Relaxed structures from a DFT study of interstitial O in a stack of amorphous HfO2 and amorphous SiO2 between TiN(001) electrodes with 1.7 more O per nm²

They can include metastable forms and reference structures, such as a clean host or a free molecule. Learned potentials proposed many of the starting structures, and made any amorphous part.

A periodic cell (Hf35N65O123Si24Ti65), relaxed in r2SCAN:
312
Lattice="10.79 0 0 0 10.79 0 -0.2897 2.055 31.5144" pbc="T T T"
N 6.397 0.286 0.013
N 3.925 1.958 0.011
N 5.536 4.417 0.006
N 4.687 8.54 0.032
N 8.857 9.399 0.015
Ti 4.305 10.612 0.043
Ti 5.966 2.344 0.142
N 8.046 2.742 0.086
Ti 3.477 4.027 0.106
N 9.695 5.27 0.061
Ti 0.998 5.697 0.123
Ti 5.119 6.49 0.135
N 7.187 6.88 0.058
Ti 2.645 8.137 0.122
Ti 10.547 1.098 2.027
N 1.792 1.516 2.034
Ti 6.441 0.253 2.088
N 8.496 0.681 2.06
Ti 3.831 1.923 2.08
N 5.974 2.329 2.12
Ti 8.11 2.741 2.118
N 10.121 3.172 2.072
Ti 1.36 3.548 2.102
N 3.46 4.021 2.078
Ti 5.582 4.418 2.147
N 7.627 4.819 2.096
Ti 9.661 5.248 2.118
N 0.97 5.667 2.098
Ti 3.046 6.097 2.106
N 5.141 6.49 2.115
Ti 7.244 6.902 2.108
N 9.286 7.322 2.078
Ti 0.518 7.762 2.127
N 2.629 8.167 2.099
Ti 4.76 8.568 2.124
N 6.819 8.965 2.06
Ti 8.885 9.394 2.095
N 0.149 9.82 2.058
Ti 2.191 10.27 2.07
N 4.31 10.638 2.057
N 3.68 2.076 4.048
Ti 4.254 10.595 4.055
N 6.616 10.931 4.071
N 10.541 1.101 4.222
Ti 5.962 2.3 4.221
N 8.021 2.744 4.247
N 1.372 3.601 4.22
Ti 3.439 4.036 4.205
N 5.554 4.393 4.238
N 9.695 5.241 4.227
Ti 0.982 5.69 4.199
N 3.053 6.09 4.247
Ti 5.127 6.511 4.205
N 7.223 6.896 4.239
N 0.564 7.748 4.223
Ti 2.641 8.146 4.241
N 4.726 8.592 4.245
Ti 6.823 8.97 4.242
N 8.901 9.382 4.211
Ti 0.176 9.812 4.245
Ti 8.505 0.685 4.284
Ti 1.794 1.52 4.3
Ti 10.113 3.179 4.271
Ti 7.63 4.816 4.275
Ti 9.292 7.299 4.264
N 2.249 10.243 4.262
O 5.046 0.983 5.303
Ti 1.377 3.59 6.349
N 3.463 3.985 6.338
Ti 5.553 4.431 6.338
Ti 9.702 5.255 6.324
N 5.14 6.493 6.345
Ti 0.564 7.749 6.332
Ti 8.885 9.388 6.329
N 8.444 0.668 6.39
Ti 10.559 1.085 6.407
N 1.823 1.518 6.394
Ti 8.059 2.767 6.388
N 10.111 3.172 6.398
N 7.633 4.836 6.38
N 0.983 5.67 6.354
Ti 3.072 6.076 6.417
Ti 7.206 6.909 6.403
N 9.29 7.317 6.382
N 2.643 8.149 6.365
Ti 4.74 8.547 6.375
N 6.809 8.995 6.402
N 0.157 9.81 6.394
Ti 2.195 10.22 6.422
Ti 6.393 11.015 6.402
Ti 3.862 1.934 6.476
N 6.07 2.493 6.514
N 4.157 10.459 6.759
Ti 3.446 4.06 8.399
N 5.534 4.437 8.4
N 9.707 5.24 8.42
Ti 5.17 6.495 8.428
Ti 2.635 8.113 8.449
N 8.903 9.382 8.433
Ti 8.462 0.653 8.466
Ti 1.741 1.569 8.47
Ti 5.958 2.363 8.476
Ti 10.119 3.223 8.455
N 1.356 3.626 8.469
Ti 7.627 4.798 8.465
Ti 0.927 5.683 8.451
Ti 9.351 7.307 8.471
N 0.573 7.735 8.45
N 4.784 8.532 8.474
Ti 0.106 9.754 8.486
N 6.394 11.034 8.484
N 10.53 1.1 8.586
N 3.865 1.927 8.569
N 8.035 2.75 8.632
N 3.065 6.082 8.551
N 7.24 6.892 8.561
Ti 6.872 9.013 8.557
Ti 4.371 10.493 8.582
N 2.246 10.208 8.783
O 8.513 0.686 10.507
O 5.84 2.493 10.511
O 7.597 4.765 10.519
O 9.242 7.106 10.549
O 2.894 8.062 10.479
O 0.172 9.886 10.511
O 1.665 1.928 10.621
O 3.127 4.028 10.586
O 1.011 5.804 10.587
O 5.2 6.444 10.561
O 7.163 8.898 10.624
Hf 3.85 2.119 10.715
O 10.082 3.047 10.702
Hf 3.269 6.108 10.711
Hf 7.191 6.786 10.748
Hf 7.793 2.77 10.955
Hf 10.593 1 11.107
Hf 2.141 9.786 11.059
O 3.967 10.837 11.186
Hf 1.023 3.942 11.412
Hf 10.478 7.056 12.052
Hf 7.916 10.136 12.05
O 1.368 8.177 12.419
O 6.818 1.133 12.494
O 1.315 11.099 12.511
O 10.484 5.034 12.648
O 2.631 5.504 12.645
O 9.432 1.098 12.737
O 3.852 2.129 12.766
O 9.368 8.796 12.767
O 7.976 3.474 12.874
O 7.154 6.651 12.86
O 6.11 9.503 12.945
O 5.089 4.457 13.18
Hf 4.931 11.182 13.205
O 1.393 3.147 13.468
Hf 6.843 4.833 13.839
Hf 2.308 7.167 13.862
O 4.163 7.706 13.855
Hf 3.378 3.917 13.999
Hf 8.046 1.748 14.116
O 10.497 6.967 14.212
Hf 6.125 7.908 14.19
Hf 1.837 1.059 14.313
O 3.352 10.376 14.282
O 8.221 10.403 14.415
Hf 10.645 4.723 14.637
Hf 9.822 8.979 14.776
O 5.946 11.632 14.949
O 0.21 10.727 15.01
O 3.509 2.099 15.116
O 9.67 2.93 15.074
O 1.803 5.477 15.054
O 6.768 3.231 15.202
O 6.062 6.165 15.243
O 1.732 8.385 15.406
O 8.549 5.185 15.504
O 8.001 8.117 15.484
O 4.203 4.265 15.844
O 5.522 9.085 15.794
Hf 3.533 9.217 16.112
O 1.264 2.029 16.228
O 8.187 1.45 16.257
Hf 5.107 2.292 16.284
Hf 7.132 10.315 16.271
O 3.48 7.05 16.531
Hf 10.25 1.122 16.562
O 10.321 7.895 16.712
Hf 8.207 3.5 16.798
O -0.045 5.316 16.759
Hf 1.404 6.813 16.828
Hf 5.005 5.741 16.885
Hf 8.627 6.717 16.912
O 9.191 10.099 16.934
O 3.129 10.886 16.967
O 6.219 3.922 17.537
O 6.078 11.595 17.535
O 9.875 2.78 17.75
O 6.728 6.785 17.716
Hf 2.233 1.592 17.989
O 4.093 2.561 18.127
O 0.505 11.075 18.125
O 1.478 8.467 18.197
O 6.998 9.359 18.167
O 8.671 4.977 18.28
Hf 10.31 9.223 18.408
O 4.14 9.002 18.535
Hf 0.065 4.305 18.608
O 1.606 5.796 18.64
O 4.471 6.242 18.78
O 9.138 7.474 18.997
O 1.494 3.12 19.085
Hf 5.747 7.959 19.073
O 7.525 2.152 19.18
Hf 5.803 3.101 19.333
Hf 7.03 11.016 19.339
Hf 2.525 9.191 19.725
O 9.004 10.351 19.921
O 2.722 11.332 19.875
Hf 2.944 5.751 20.125
Hf 8.413 5.945 20.134
O 5.326 12.025 20.15
O 0.452 9.315 20.389
O 7.033 4.34 20.571
O 4.576 4.507 20.644
O 10.159 4.799 20.558
O 6.311 6.699 20.639
O 6.302 9.403 20.614
O 3.064 7.603 20.717
Si 3.916 11.715 20.896
Si 10.01 10.045 21.184
Si 5.882 5.259 21.294
O 1.727 5.136 21.585
O 4.131 10.268 21.635
O 3.731 2.156 21.923
O 10.563 11.336 21.944
Si 0.296 4.547 21.964
Si 5.679 9.832 22.04
O 8.414 6.24 22.054
O 0.38 2.976 22.294
O 9.289 9.073 22.267
O 6.521 11.145 22.507
O 5.754 5.218 22.885
Si 0.44 1.55 23.01
O 5.639 8.744 23.218
O 10.372 5.189 23.267
O 1.973 11.899 23.337
Si 3.36 1.905 23.511
O 6.562 2.809 23.496
Si 8.93 5.894 23.532
O 0.645 8.478 23.6
Si 9.817 8.656 23.758
Si 6.223 12.056 23.839
O 3.189 9.208 24.022
Si 6.412 4.323 24.084
O 4.62 11.871 24.125
O 7.879 4.956 24.349
O 9.13 7.303 24.291
O 3.187 3.212 24.436
O 10.492 12.22 24.439
Si 4.616 8.571 24.461
Si 1.758 8.894 24.707
O 4.333 7.011 24.781
O 9.538 9.822 24.831
O 7.096 11.489 25.03
O 5.409 4.272 25.357
Si -0.224 10.925 25.439
O 1.24 10.22 25.451
Si 3.856 3.929 25.751
O 1.96 7.668 25.75
O 5.146 9.2 25.854
Si 3.295 6.797 26.036
O 2.973 5.243 26.062
Si 7.165 11.59 26.655
O 7.875 2.219 26.942
O 10.245 11.352 26.927
O 3.761 3.119 27.129
O 7.869 10.215 27.135
O 5.628 11.74 27.163
O 4.009 7.379 27.378
Si 4.924 8.732 27.42
O 8.219 4.82 27.562
O 8.672 7.508 27.588
O 1.702 12.433 27.616
O 10.192 3.021 27.793
Si 8.592 3.278 27.949
Si 0.12 12.371 28.006
O 6.321 8.479 28.143
Si 7.912 8.89 28.097
Si 2.828 2.55 28.341
O 4.163 9.903 28.264
Si 8.538 6.132 28.504
Si 4.999 11.284 28.584
O 3.93 12.4 29.184
O 8.107 2.925 29.445
O 2.085 3.527 29.364
O 9.801 5.652 29.418
O 7.34 6.504 29.534
O 8.674 9.29 29.457
O 6.24 11.061 29.549
O -0.098 11.811 29.477
Ti 1.596 3.585 31.225
Ti 9.883 5.291 31.249
Ti 8.148 2.771 31.262
Ti 7.29 6.832 31.347
Ti 8.947 9.345 31.275
Ti -0.122 11.829 31.322
Ti 6.519 11.053 31.399
N 10.275 3.194 31.493
N 1.128 5.649 31.474
N 2.765 8.134 31.471
N 0.275 9.777 31.509
N 1.944 12.272 31.509

A periodic cell (Hf35N65O123Si24Ti65), relaxed in r2SCAN:
312
Lattice="10.79 0 0 0 10.79 0 -0.2897 2.055 31.5144" pbc="T T T"
N 6.393 0.29 0.05
N 5.558 4.405 0.028
N 9.739 5.26 0.04
N 7.153 6.867 0.018
N 3.951 1.93 0.062
N 8.067 2.742 0.098
Ti 1.071 5.668 0.135
N 4.698 8.549 0.077
N 2.271 10.222 0.054
Ti 4.325 10.612 0.093
Ti 5.98 2.321 0.176
Ti 3.522 4.002 0.161
Ti 5.137 6.492 0.161
Ti 2.649 8.129 0.152
N 9.239 7.676 1.518
Ti 9.73 5.058 1.96
N 8.483 0.713 2.104
Ti 10.583 1.1 2.097
N 1.838 1.497 2.104
Ti 3.881 1.884 2.15
N 5.992 2.336 2.143
Ti 8.113 2.718 2.121
N 10.156 3.12 2.121
N 3.499 3.99 2.137
N 7.66 4.802 2.1
N 0.997 5.624 2.122
Ti 3.047 6.073 2.138
N 5.193 6.495 2.136
Ti 7.349 6.936 2.121
Ti 0.46 7.743 2.132
N 2.611 8.146 2.133
N 6.824 8.987 2.098
Ti 8.859 9.535 2.123
N 0.167 9.829 2.081
Ti 2.225 10.251 2.13
N 4.324 10.633 2.139
Ti 6.406 0.256 2.16
Ti 1.397 3.525 2.153
Ti 5.619 4.412 2.177
Ti 4.771 8.586 2.173
N 9.387 6.873 2.61
Ti 5.991 2.325 4.243
Ti 3.514 3.983 4.248
Ti 1.089 5.67 4.217
Ti 5.13 6.486 4.249
Ti 6.831 8.965 4.243
N 8.891 9.393 4.244
Ti 8.473 0.658 4.331
N 10.556 1.083 4.264
Ti 1.843 1.497 4.319
N 3.905 1.911 4.279
N 8.071 2.748 4.274
Ti 10.142 3.071 4.341
N 1.412 3.574 4.254
N 5.574 4.407 4.261
Ti 7.577 4.814 4.299
O 9.725 5.175 4.335
N 3.079 6.074 4.27
N 7.223 6.887 4.289
N 0.6 7.733 4.275
Ti 2.653 8.16 4.268
N 4.747 8.565 4.266
Ti 0.175 9.817 4.27
N 2.25 10.226 4.282
Ti 4.324 10.645 4.269
N 6.403 11.04 4.268
Ti 9.294 7.416 4.479
Ti 5.58 4.404 6.341
N 8.476 0.674 6.412
Ti 10.559 1.091 6.415
N 1.823 1.503 6.412
Ti 3.892 1.916 6.443
N 5.979 2.324 6.37
Ti 8.05 2.766 6.41
N 10.118 3.154 6.424
Ti 1.374 3.592 6.367
N 3.48 3.996 6.354
N 7.646 4.817 6.397
Ti 9.716 5.21 6.448
N 0.994 5.656 6.378
Ti 3.083 6.08 6.428
N 5.155 6.48 6.357
Ti 7.217 6.882 6.434
Ti 0.603 7.727 6.385
N 2.675 8.147 6.373
Ti 4.765 8.563 6.358
N 6.828 8.973 6.429
Ti 8.898 9.384 6.382
N 0.179 9.808 6.418
Ti 2.251 10.204 6.439
N 4.326 10.63 6.395
Ti 6.4 11.029 6.374
N 9.312 7.298 6.486
Ti 3.467 4.013 8.401
N 5.541 4.406 8.4
Ti 5.177 6.483 8.426
N 4.789 8.57 8.427
Ti 4.395 10.563 8.412
Ti 8.446 0.615 8.47
Ti 1.78 1.551 8.469
Ti 5.945 2.348 8.453
Ti 10.133 3.196 8.479
N 1.376 3.609 8.482
Ti 7.614 4.768 8.486
N 9.722 5.219 8.476
Ti 0.962 5.676 8.485
Ti 9.369 7.305 8.512
N 0.606 7.735 8.487
Ti 2.667 8.145 8.452
N 8.908 9.384 8.466
Ti 0.143 9.757 8.502
N 6.388 11.027 8.498
N 10.553 1.082 8.588
N 3.878 1.905 8.565
N 8.035 2.726 8.635
N 3.091 6.072 8.565
N 7.239 6.886 8.584
Ti 6.864 9.022 8.589
N 2.289 10.216 8.739
O 5.855 2.464 10.495
O 7.588 4.748 10.531
O 2.927 8.06 10.477
O 0.213 9.879 10.515
O 8.533 11.461 10.514
O 1.688 1.893 10.624
O 3.15 4.008 10.599
O 1.037 5.795 10.602
O 5.207 6.436 10.555
O 9.243 7.1 10.588
O 7.155 8.889 10.63
Hf 3.874 2.082 10.709
O 10.103 3.028 10.712
Hf 3.278 6.099 10.724
Hf 7.197 6.77 10.762
Hf 7.793 2.745 10.951
Hf 10.61 0.986 11.121
Hf 2.176 9.778 11.069
O 3.981 10.825 11.242
Hf 1.043 3.921 11.416
Hf 10.495 7.053 12.07
Hf 7.924 10.132 12.057
O 1.398 8.161 12.427
O 6.83 1.129 12.494
O 1.328 11.078 12.527
O 9.444 1.095 12.748
O 10.508 5.027 12.654
O 2.642 5.492 12.661
O 3.912 2.143 12.762
O 9.391 8.813 12.767
O 7.984 3.469 12.87
O 7.17 6.657 12.869
O 6.126 9.501 12.957
O 5.106 4.475 13.152
Hf 4.934 11.171 13.212
O 1.426 3.112 13.438
Hf 6.852 4.833 13.829
O 4.179 7.698 13.834
Hf 2.333 7.156 13.88
Hf 3.403 3.892 13.962
Hf 8.049 1.752 14.114
O 10.457 6.966 14.216
Hf 6.132 7.906 14.198
Hf 1.831 1.053 14.324
O 3.355 10.371 14.291
O 8.224 10.406 14.42
Hf 10.618 4.753 14.647
Hf 9.818 8.99 14.78
O 0.203 10.733 15.024
O 5.953 11.634 14.954
O 3.509 2.086 15.108
O 9.666 2.942 15.077
O 1.766 5.488 15.068
O 6.763 3.236 15.193
O 6.062 6.159 15.24
O 1.721 8.391 15.401
O 8.541 5.194 15.5
O 7.991 8.128 15.492
O 4.201 4.262 15.817
O 5.511 9.087 15.797
Hf 3.522 9.226 16.122
O 1.255 2.043 16.232
O 8.179 1.46 16.259
Hf 5.103 2.293 16.278
Hf 7.124 10.319 16.272
O 3.467 7.047 16.507
Hf 10.239 1.134 16.568
O 10.31 7.914 16.711
Hf 8.197 3.509 16.792
O -0.081 5.346 16.776
Hf 1.386 6.825 16.829
Hf 4.992 5.735 16.871
Hf 8.621 6.725 16.916
O 9.175 10.114 16.945
O 3.108 10.896 16.967
O 6.207 3.921 17.529
O 6.066 11.599 17.538
O 6.713 6.785 17.712
O 9.862 2.792 17.753
Hf 2.221 1.607 17.989
O 4.08 2.572 18.119
O 0.491 11.087 18.129
O 1.461 8.477 18.202
O 6.979 9.361 18.166
O 8.648 4.981 18.282
Hf 10.295 9.238 18.411
O 4.115 9.005 18.525
Hf 0.047 4.317 18.616
O 1.591 5.803 18.637
O 4.449 6.241 18.765
O 9.125 7.479 18.993
O 1.481 3.134 19.089
Hf 5.723 7.959 19.061
O 7.508 2.151 19.19
Hf 5.791 3.105 19.33
Hf 7.007 11.017 19.341
Hf 2.507 9.2 19.729
O 8.983 10.358 19.918
O 2.699 11.342 19.87
Hf 2.926 5.752 20.121
Hf 8.391 5.953 20.13
O 5.3 12.034 20.147
O 0.432 9.331 20.398
O 7.014 4.345 20.572
O 4.558 4.511 20.639
O 10.137 4.807 20.561
O 6.29 6.704 20.628
O 6.271 9.402 20.609
O 3.052 7.605 20.71
Si 3.889 11.726 20.894
Si 9.983 10.058 21.188
Si 5.861 5.266 21.289
O 1.705 5.144 21.584
O 4.101 10.273 21.626
O 3.699 2.163 21.925
Si 0.273 4.561 21.97
Si 5.649 9.833 22.033
O 10.522 11.352 21.955
O 8.386 6.249 22.05
O 0.348 2.991 22.315
O 9.246 9.09 22.264
O 6.492 11.151 22.486
O 5.727 5.238 22.88
Si 0.406 1.561 23.023
O 5.607 8.755 23.219
O 10.35 5.215 23.268
O 1.94 11.902 23.335
Si 3.328 1.905 23.513
O 6.514 2.822 23.471
Si 8.9 5.905 23.529
O 0.598 8.479 23.581
Si 9.774 8.667 23.752
Si 6.186 12.067 23.813
O 3.142 9.189 23.984
Si 6.381 4.333 24.074
O 4.588 11.86 24.109
O 7.854 4.954 24.338
O 9.082 7.318 24.288
Si 4.568 8.573 24.449
O 3.165 3.198 24.457
O 10.472 12.227 24.46
Si 1.717 8.883 24.683
O 4.302 7.012 24.781
O 9.514 9.832 24.831
O 7.059 11.51 25.003
O 5.386 4.279 25.352
O 1.219 10.21 25.441
Si 10.549 10.924 25.451
O 1.913 7.649 25.719
Si 3.839 3.928 25.762
O 5.061 9.222 25.846
Si 3.251 6.793 26.024
O 2.943 5.237 26.057
Si 7.128 11.569 26.627
O 7.864 2.176 26.945
O 7.819 10.166 27.034
O 10.249 11.335 26.95
O 3.775 3.141 27.156
O 5.604 11.719 27.166
O 3.939 7.388 27.373
Si 4.865 8.732 27.409
O 8.178 4.784 27.547
O 8.618 7.443 27.504
O 1.704 12.47 27.602
O 10.171 3.012 27.786
Si 8.569 3.249 27.941
Si 7.864 8.836 27.982
Si 0.128 12.378 28.008
O 6.281 8.435 28.079
O 4.148 9.896 28.294
Si 2.835 2.558 28.359
Si 8.504 6.102 28.471
Si 4.994 11.276 28.603
O 3.925 12.393 29.198
O 8.662 9.262 29.305
O 8.086 2.927 29.441
O 2.104 3.526 29.399
O 9.793 5.628 29.371
O 7.345 6.502 29.53
O -0.049 11.836 29.489
O 6.237 11.061 29.563
Ti 9.089 9.399 31.071
Ti 9.929 5.222 31.17
Ti 8.15 2.756 31.252
Ti 1.65 3.586 31.271
Ti 7.262 6.858 31.346
Ti -0.113 11.9 31.339
N 0.349 9.77 31.441
Ti 6.528 11.047 31.425
N 10.297 3.206 31.491
N 1.16 5.629 31.491
N 2.81 8.126 31.506
N 8.582 11.541 31.453

A periodic cell (Hf35N65O123Si24Ti65), relaxed in r2SCAN:
312
Lattice="10.79 0 0 0 10.79 0 -0.2897 2.055 31.5144" pbc="T T T"
N 6.38 0.291 0.028
N 3.927 1.938 0.029
N 5.532 4.409 0.003
N 9.695 5.27 0.05
N 7.181 6.874 0.049
N 4.685 8.548 0.031
N 8.856 9.408 0.015
N 2.242 10.217 0.015
N 8.048 2.73 0.09
Ti 3.492 3.997 0.126
Ti 0.983 5.698 0.113
Ti 5.128 6.49 0.108
Ti 2.649 8.147 0.105
Ti 4.314 10.635 0.063
Ti 5.954 2.328 0.15
N 1.802 1.487 2.039
N 10.101 3.159 2.046
Ti 6.413 0.255 2.131
N 8.464 0.678 2.084
Ti 10.526 1.079 2.054
Ti 3.852 1.897 2.114
N 5.97 2.335 2.114
Ti 8.094 2.738 2.095
Ti 1.346 3.504 2.081
N 3.469 3.997 2.112
Ti 5.597 4.433 2.143
N 7.627 4.82 2.089
Ti 9.657 5.234 2.096
N 0.973 5.657 2.087
Ti 3.061 6.084 2.098
N 5.158 6.504 2.082
Ti 7.259 6.929 2.103
N 9.285 7.329 2.07
Ti 0.524 7.776 2.103
N 2.635 8.176 2.075
Ti 4.744 8.592 2.122
N 6.811 8.985 2.075
Ti 8.871 9.402 2.093
N 0.146 9.82 2.052
Ti 2.2 10.269 2.077
N 4.308 10.645 2.106
N 1.247 3.347 4.045
Ti 0.92 5.707 4.134
N 3.224 6.313 4.066
N 10.512 1.072 4.223
Ti 5.979 2.324 4.222
N 8.037 2.742 4.237
Ti 3.505 3.959 4.189
N 5.545 4.413 4.236
N 9.705 5.25 4.221
Ti 5.17 6.516 4.21
N 7.228 6.912 4.232
N 0.568 7.73 4.222
Ti 2.647 8.195 4.217
N 4.751 8.596 4.229
Ti 6.83 8.997 4.21
N 8.873 9.403 4.216
Ti 0.134 9.81 4.225
N 2.225 10.234 4.24
Ti 4.317 10.662 4.233
N 6.387 11.049 4.241
Ti 8.442 0.676 4.293
Ti 1.803 1.466 4.292
N 3.876 1.942 4.252
Ti 10.08 3.138 4.273
Ti 7.639 4.825 4.251
Ti 9.279 7.328 4.271
O 2.195 4.855 5.246
Ti 5.574 4.421 6.336
Ti 9.667 5.248 6.35
N 5.127 6.494 6.332
Ti 0.554 7.775 6.35
N 2.656 8.143 6.346
Ti 4.746 8.571 6.334
Ti 8.877 9.407 6.338
N 8.454 0.68 6.38
Ti 10.53 1.093 6.374
N 1.801 1.526 6.392
Ti 3.9 1.887 6.438
N 5.976 2.32 6.359
Ti 8.032 2.749 6.407
N 10.115 3.167 6.395
Ti 1.349 3.582 6.377
N 7.619 4.828 6.378
Ti 3.085 6.107 6.397
Ti 7.197 6.915 6.399
N 9.274 7.334 6.387
N 6.813 8.979 6.391
N 0.151 9.821 6.385
Ti 2.227 10.214 6.441
N 4.313 10.626 6.366
Ti 6.391 11.017 6.353
N 3.65 3.878 6.498
N 0.793 5.803 6.573
Ti 8.437 0.636 8.447
Ti 5.953 2.33 8.443
N 1.35 3.616 8.434
Ti 3.488 4.02 8.415
N 5.549 4.417 8.394
N 9.668 5.239 8.448
Ti 5.186 6.512 8.409
Ti 2.652 8.173 8.433
N 4.774 8.577 8.418
N 8.884 9.398 8.423
Ti 4.368 10.56 8.395
Ti 1.762 1.543 8.454
Ti 10.095 3.211 8.459
Ti 7.614 4.781 8.476
Ti 0.872 5.711 8.498
N 3.07 6.08 8.532
Ti 9.312 7.339 8.476
N 0.56 7.775 8.469
Ti 0.128 9.776 8.483
N 6.38 11.035 8.48
N 10.528 1.098 8.571
N 3.868 1.909 8.567
N 8.022 2.737 8.627
N 7.225 6.905 8.558
Ti 6.835 9.037 8.555
N 2.265 10.23 8.722
O 5.837 2.47 10.494
O 7.577 4.765 10.518
O 5.193 6.456 10.543
O 2.904 8.07 10.456
O 0.194 9.894 10.501
O 8.52 11.474 10.503
O 1.67 1.916 10.611
O 3.135 4.017 10.589
O 1.018 5.813 10.607
O 9.234 7.116 10.559
O 7.146 8.905 10.616
Hf 3.86 2.081 10.712
O 10.094 3.045 10.703
Hf 3.268 6.113 10.703
Hf 7.186 6.791 10.745
Hf 7.777 2.76 10.935
Hf 10.594 1.001 11.107
Hf 2.154 9.787 11.061
O 3.964 10.831 11.235
Hf 1.034 3.933 11.421
Hf 7.913 10.139 12.043
Hf 10.483 7.064 12.051
O 1.386 8.182 12.412
O 6.821 1.133 12.492
O 1.32 11.096 12.515
O 10.489 5.039 12.647
O 2.646 5.509 12.643
O 9.439 1.094 12.74
O 3.879 2.144 12.763
O 9.377 8.812 12.758
O 7.977 3.471 12.858
O 7.159 6.663 12.854
O 6.115 9.506 12.95
O 5.101 4.471 13.163
Hf 4.932 11.181 13.214
O 1.409 3.144 13.449
Hf 6.854 4.838 13.822
Hf 2.321 7.171 13.862
O 4.172 7.712 13.856
Hf 3.396 3.913 13.979
Hf 8.052 1.754 14.107
O 10.489 6.979 14.203
Hf 6.134 7.913 14.196
Hf 1.836 1.058 14.318
O 3.351 10.379 14.29
O 8.221 10.408 14.419
Hf 10.638 4.746 14.636
Hf 9.818 8.99 14.77
O 0.208 10.731 15.016
O 5.952 11.639 14.955
O 3.513 2.099 15.111
O 9.676 2.946 15.066
O 1.794 5.49 15.052
O 6.773 3.242 15.189
O 6.069 6.164 15.237
O 1.738 8.389 15.404
O 8.556 5.2 15.493
O 8.003 8.124 15.485
O 4.21 4.267 15.83
O 5.525 9.093 15.797
Hf 3.536 9.22 16.118
O 8.192 1.464 16.25
O 1.267 2.031 16.231
Hf 5.112 2.3 16.281
Hf 7.133 10.328 16.278
O 3.484 7.051 16.528
Hf 10.25 1.129 16.568
O 10.323 7.912 16.708
Hf 8.215 3.516 16.778
O -0.053 5.335 16.763
Hf 1.406 6.822 16.828
Hf 5.01 5.74 16.878
Hf 8.633 6.728 16.915
O 9.183 10.114 16.95
O 3.132 10.89 16.972
O 6.228 3.916 17.532
O 6.088 11.61 17.545
O 9.874 2.79 17.745
O 6.728 6.788 17.713
Hf 2.238 1.596 17.992
O 4.095 2.566 18.123
O 0.504 11.08 18.129
O 1.48 8.473 18.199
O 6.989 9.361 18.17
O 8.668 4.982 18.275
Hf 10.312 9.232 18.41
O 4.137 9.001 18.535
Hf 0.064 4.313 18.608
O 1.608 5.799 18.637
O 4.473 6.236 18.774
O 9.14 7.475 18.994
O 1.493 3.126 19.085
Hf 5.742 7.956 19.073
O 7.533 2.14 19.211
Hf 5.814 3.092 19.331
Hf 7.03 11.009 19.352
Hf 2.527 9.189 19.733
O 9.004 10.343 19.928
O 2.718 11.333 19.877
Hf 2.946 5.744 20.121
Hf 8.411 5.946 20.132
O 5.32 12.022 20.152
O 0.454 9.313 20.393
O 7.036 4.338 20.57
O 4.578 4.499 20.639
O 10.154 4.798 20.557
O 6.309 6.695 20.637
O 6.294 9.397 20.622
O 3.073 7.595 20.714
Si 3.911 11.715 20.901
Si 10.012 10.042 21.191
Si 5.881 5.253 21.292
O 1.721 5.139 21.58
O 4.123 10.264 21.638
O 3.725 2.154 21.931
O 10.568 11.335 21.945
Si 0.292 4.548 21.963
Si 5.671 9.828 22.046
O 8.412 6.243 22.053
O 0.374 2.977 22.299
O 9.29 9.075 22.276
O 6.513 11.143 22.509
O 5.75 5.213 22.883
Si 0.435 1.552 23.016
O 5.632 8.747 23.229
O 10.369 5.194 23.265
O 1.966 11.903 23.349
Si 3.356 1.905 23.52
O 6.557 2.806 23.503
Si 8.927 5.895 23.531
O 0.642 8.477 23.611
Si 9.814 8.656 23.767
Si 6.217 12.053 23.843
O 3.184 9.209 24.032
Si 6.408 4.322 24.086
O 4.614 11.867 24.13
O 7.876 4.955 24.346
O 9.124 7.303 24.295
O 3.187 3.212 24.445
O 10.483 12.218 24.442
Si 4.61 8.573 24.474
Si 1.753 8.895 24.719
O 4.329 7.013 24.794
O 9.534 9.82 24.842
O 7.087 11.483 25.035
O 5.407 4.277 25.36
Si -0.229 10.926 25.448
O 1.235 10.222 25.461
Si 3.856 3.931 25.759
O 1.956 7.669 25.763
O 5.136 9.203 25.868
Si 3.291 6.798 26.048
O 2.97 5.244 26.071
Si 7.157 11.583 26.66
O 7.87 2.211 26.945
O 10.242 11.357 26.935
O 3.768 3.123 27.139
O 7.863 10.207 27.132
O 5.623 11.731 27.174
O 4.002 7.38 27.392
Si 4.917 8.732 27.434
O 8.202 4.812 27.566
O 8.662 7.5 27.589
O 1.7 12.447 27.612
O 10.181 3.022 27.804
Si 8.58 3.272 27.956
Si 0.12 12.377 28.012
Si 7.905 8.884 28.096
O 6.316 8.474 28.153
Si 2.832 2.55 28.347
O 4.164 9.9 28.288
Si 8.525 6.125 28.505
Si 5.004 11.284 28.604
O 3.928 12.4 29.192
O 8.088 2.918 29.449
O 2.09 3.525 29.374
O 9.795 5.643 29.411
O 7.335 6.496 29.543
O 8.674 9.291 29.451
O -0.083 11.815 29.483
O 6.247 11.068 29.565
Ti 1.601 3.57 31.233
Ti 9.885 5.256 31.23
Ti 8.14 2.766 31.267
Ti 8.96 9.351 31.26
Ti -0.146 11.84 31.331
Ti 7.291 6.846 31.355
Ti 6.504 11.063 31.433
N 10.264 3.188 31.479
N 1.126 5.632 31.474
N 2.775 8.14 31.48
N 0.267 9.77 31.488
